Relaxed structures: CdS0.1875Se0.8125/InP0.875Sb0.125 on GaSb(110)

Each layer is strained to the substrate's lattice, and an alloy is one quasirandom cell.

A superlattice of the two layers (Cd32In32P28S6Sb4Se26), relaxed in r2SCAN:
128
Lattice="8.6394 0 0 0 12.218 0 0 0 33.6552" pbc="T T T"
Cd 0.001 0.099 0.944
Cd 4.237 6.058 0.938
Cd 0.073 6.183 1.026
Se 2.087 10.583 1.044
S 2.107 4.58 1.097
Se 6.524 4.602 1.051
Se 6.569 10.566 1.136
Cd 4.335 12.025 1.162
S 0.011 1.457 3.136
Cd 2.103 2.946 3.107
Cd 6.543 2.916 3.132
Se 4.315 1.464 3.238
S 0.014 7.526 3.213
Se 4.315 7.54 3.16
Cd 2.096 8.998 3.199
Cd 6.553 8.973 3.266
Cd 0.006 12.208 5.241
Se 2.145 4.479 5.282
Se 6.496 4.49 5.273
Cd 0.007 6.038 5.283
Cd 4.315 5.996 5.305
Se 2.139 10.624 5.288
Se 6.502 10.628 5.33
Cd 4.315 12.136 5.38
Se 0.013 1.464 7.455
Se 4.303 1.482 7.512
Cd 2.146 3.04 7.511
Cd 6.488 2.988 7.456
Se 0.009 7.529 7.474
Se 4.308 7.535 7.468
Cd 2.15 9.09 7.451
Cd 6.487 9.064 7.474
S 2.134 4.509 9.606
Se 6.497 4.515 9.619
Cd 4.255 5.95 9.607
Se 2.134 10.609 9.621
Se 6.502 10.613 9.616
Cd 4.317 12.109 9.631
Cd 8.638 12.187 9.647
Cd 0.057 6.014 9.654
S 0.011 1.477 11.72
Se 4.299 1.49 11.735
Cd 6.535 2.923 11.738
Cd 2.093 2.977 11.658
S 0.012 7.53 11.719
Se 4.308 7.537 11.731
Cd 2.099 9.014 11.739
Cd 6.541 8.981 11.7
Se 2.13 4.494 13.835
Cd -0.001 6.072 13.814
Se 6.507 10.612 13.791
Cd 4.312 12.096 13.827
Cd 0.004 12.194 13.794
Se 6.503 4.498 13.873
Cd 4.314 5.993 13.878
Se 2.128 10.601 13.861
Se 4.325 1.476 15.971
Se 8.63 1.47 16.016
Se 4.32 7.606 16.018
Se 8.635 7.602 16.002
Cd 2.153 3.067 16.09
Cd 6.481 3.095 16.139
Cd 2.151 9.216 16.14
Cd 6.485 9.229 16.055
P 2.163 4.647 18.072
P 6.471 4.654 18.139
P 2.163 10.785 18.139
P 6.474 10.775 18.065
In 0.01 6.033 18.16
In 4.304 6.059 18.189
In 4.322 12.201 18.17
In 8.635 12.182 18.223
In 6.485 9.087 19.987
P 4.294 1.681 20.094
In 2.155 3.167 20.145
P 0.022 7.698 20.094
P 4.293 7.702 20.15
In 2.145 9.203 20.146
P 0.022 1.678 20.156
In 6.48 3.124 20.197
In 4.174 0.046 22.06
In 0.125 0.183 22.242
P 2.136 4.733 22.213
P 6.506 4.732 22.226
In -0.001 6.223 22.199
In 4.321 6.178 22.244
P 2.118 10.742 22.219
Sb 6.504 10.756 22.192
P 0.031 1.67 24.339
Sb 4.31 1.66 24.3
In 6.614 3.235 24.307
In 2.046 3.269 24.325
P 0.023 7.704 24.32
P 4.297 7.702 24.328
In 2.16 9.222 24.317
In 6.479 9.114 24.421
In 0.008 0.062 26.385
P 2.142 4.725 26.412
P 6.501 4.718 26.4
In 4.305 6.149 26.375
In 0.017 6.176 26.392
P 6.511 10.743 26.409
P 2.142 10.757 26.393
In 4.329 12.16 26.484
P 4.302 1.649 28.418
P 0.021 1.66 28.418
In 2.162 3.137 28.428
In 6.482 3.116 28.433
P 0.022 7.707 28.427
P 4.302 7.707 28.418
In 6.497 9.103 28.374
In 2.142 9.198 28.431
In 4.169 0.105 30.451
In 0.131 0.19 30.525
P 2.151 4.72 30.49
P 6.496 4.721 30.466
In 0.005 6.183 30.487
In 4.321 6.175 30.496
P 2.132 10.763 30.485
Sb 6.49 10.789 30.567
In 6.6 3.145 32.476
In 2.155 9.121 32.473
P 0.046 1.686 32.603
In 2.062 3.239 32.577
P 0.042 7.639 32.6
P 4.279 7.641 32.599
Sb 4.298 1.625 32.748
In 6.484 8.97 32.658
